Relaxed structures from a DFT study of atomic H adsorbed on amorphous Si3N4 with 4.3 F and 4.3 NH per nm²

They can include metastable forms and reference structures, such as a clean host or a free molecule. Learned potentials proposed many of the starting structures, and made any amorphous part.

A slab (F5H19N41Si31, net moment 1 μB), relaxed in r2SCAN+rVV10 with the first 39 atoms held:
96
Lattice="10.7284 0 0 0.5929 10.8538 0 0 0 26" pbc="T T F"
H 2.188 4.547 5
H 5.754 2.33 5.18
H 10.494 4.261 5.169
H 3.997 7.335 5.398
H 6.981 8.052 5.417
H 3.483 2.948 5.589
H 6.258 10.457 5.727
H 5.228 4.859 5.786
Si 1.007 4.577 5.898
H 1.956 8.568 6.009
H 10.335 1.802 6.179
N 3.734 6.919 6.282
Si 5.192 1.868 6.478
N 3.711 2.662 6.536
N 8.811 6.255 6.483
H 2.967 10.382 6.474
N 5.474 0.144 6.553
H 8.732 0.884 6.606
H 11.187 8.916 6.608
N 0.959 6.191 6.706
Si 7.428 7.49 6.714
N 8.138 0.096 6.828
Si 4.791 5.75 6.882
Si 2.231 7.385 6.867
N 10.335 8.554 7.019
N 1.193 3.546 7.276
Si 10.277 6.88 7.401
N 3.258 10.443 7.433
Si 10.619 2.415 7.501
N 6.178 6.616 7.522
Si 6.697 0.455 7.707
N 6.376 2.136 7.84
Si 2.889 3.427 7.774
Si 9.291 9.658 7.783
Si 8.696 4.95 7.914
N 7.897 8.588 7.904
N 9.094 3.269 7.985
N 3.942 4.813 8.137
N 2.371 7.853 8.543
Si 2.257 0.802 8.621
N 0.533 1.139 8.566
Si 3.463 9.268 8.643
N 9.79 5.961 8.793
Si 7.519 3.01 8.852
N 7.267 4.728 8.899
N 3.058 2.277 9.021
Si 6.626 8.893 9.028
N 4.964 8.656 9.053
Si 6.415 6.182 9.216
N 9.651 10.525 9.309
N 7.081 10.514 9.355
Si 3.901 5.105 9.83
N 3.367 10.555 9.823
Si 10.537 0.268 9.91
Si 1.932 7.089 10.108
N 7.06 7.569 10.062
N 4.997 6.297 10.237
N 2.278 5.369 10.279
N 8.031 2.436 10.39
Si 10.014 5.768 10.464
Si 8.417 10.335 10.451
Si 4.659 7.946 10.648
N 0.926 9.674 10.634
Si 3.579 2.446 10.68
N 4.541 3.818 10.708
N 11.066 7.088 10.727
N 10.541 4.162 10.873
Si 6.34 1.955 11.162
Si 9.522 2.779 11.228
N 2.998 8 11.165
N 4.604 1.255 11.322
N 10.504 1.338 11.298
Si 4.292 10.7 11.301
Si 1.452 4.29 11.393
Si 10.589 8.579 11.44
N 8.899 8.918 11.392
Si 7.893 7.527 11.514
N 2.155 2.724 11.627
H 4.864 4.114 11.622
N 8.715 6.059 11.554
N 5.244 9.27 11.657
N 7.228 0.471 11.854
Si 2.073 9.345 11.89
Si 1.259 1.387 12.274
H 8.63 5.435 12.344
H 7.213 10.697 12.386
N 2.871 10.805 12.362
H 7.972 0.771 12.49
F 6.352 2.865 12.499
F 9.053 3.005 12.745
H 5.287 9.069 12.652
F 1.472 5.013 12.816
F 7.013 7.568 12.845
N 0.79 8.771 12.894
H 0.878 8.072 13.617
F 0.786 1.752 13.738

A slab (F5H19N41Si31, net moment 1 μB), relaxed in r2SCAN+rVV10 with the first 39 atoms held:
96
Lattice="10.7284 0 0 0.5929 10.8538 0 0 0 26" pbc="T T F"
H 2.188 4.547 5
H 5.754 2.33 5.18
H 10.494 4.261 5.169
H 3.997 7.335 5.398
H 6.981 8.052 5.417
H 3.483 2.948 5.589
H 6.258 10.457 5.727
H 5.228 4.859 5.786
Si 1.007 4.577 5.898
H 1.956 8.568 6.009
H 10.335 1.802 6.179
N 3.734 6.919 6.282
Si 5.192 1.868 6.478
N 3.711 2.662 6.536
N 8.811 6.255 6.483
H 2.967 10.382 6.474
N 5.474 0.144 6.553
H 8.732 0.884 6.606
H 11.187 8.916 6.608
N 0.959 6.191 6.706
Si 7.428 7.49 6.714
N 8.138 0.096 6.828
Si 4.791 5.75 6.882
Si 2.231 7.385 6.867
N 10.335 8.554 7.019
N 1.193 3.546 7.276
Si 10.277 6.88 7.401
N 3.258 10.443 7.433
Si 10.619 2.415 7.501
N 6.178 6.616 7.522
Si 6.697 0.455 7.707
N 6.376 2.136 7.84
Si 2.889 3.427 7.774
Si 9.291 9.658 7.783
Si 8.696 4.95 7.914
N 7.897 8.588 7.904
N 9.094 3.269 7.985
N 3.942 4.813 8.137
N 2.371 7.853 8.543
Si 2.246 0.79 8.637
N 0.522 1.129 8.563
Si 3.481 9.258 8.627
N 9.796 5.967 8.799
Si 7.513 3.017 8.867
N 7.267 4.739 8.888
N 3.048 2.266 9.027
N 4.969 8.633 9.023
Si 6.629 8.915 9.024
Si 6.423 6.188 9.209
N 7.075 10.526 9.335
N 9.624 10.492 9.327
Si 3.927 5.086 9.829
N 3.35 10.514 9.848
Si 10.483 0.302 9.898
Si 1.965 7.047 10.072
N 7.037 7.59 10.082
N 5.012 6.283 10.238
N 2.297 5.347 10.262
N 8.047 2.513 10.403
Si 10.027 5.743 10.462
Si 8.373 10.355 10.516
Si 4.705 7.931 10.633
N 0.904 9.698 10.63
Si 3.61 2.44 10.682
N 4.565 3.808 10.688
N 11.109 7.065 10.733
N 10.571 4.16 10.88
N 3.011 7.969 11.128
Si 9.52 2.786 11.245
N 4.613 1.261 11.338
N 10.519 1.349 11.294
Si 6.436 1.855 11.255
Si 10.578 8.559 11.312
Si 4.341 10.709 11.314
Si 1.476 4.287 11.394
N 8.933 8.875 11.401
Si 7.906 7.509 11.514
N 2.181 2.733 11.641
H 4.987 4.065 11.572
N 8.734 6.046 11.551
N 5.211 9.256 11.634
Si 2.179 9.379 11.707
N 7.233 0.408 11.813
Si 1.269 1.401 12.256
H 8.573 5.368 12.285
N 2.861 10.803 12.361
F 6.377 2.833 12.546
H 5.694 9.181 12.516
H 7.679 0.377 12.718
F 9.106 3.051 12.769
F 1.508 5.054 12.803
F 7.021 7.557 12.843
N 0.885 8.636 12.871
H 1.098 7.739 13.303
H 0.599 9.296 13.59
F 0.795 1.721 13.735
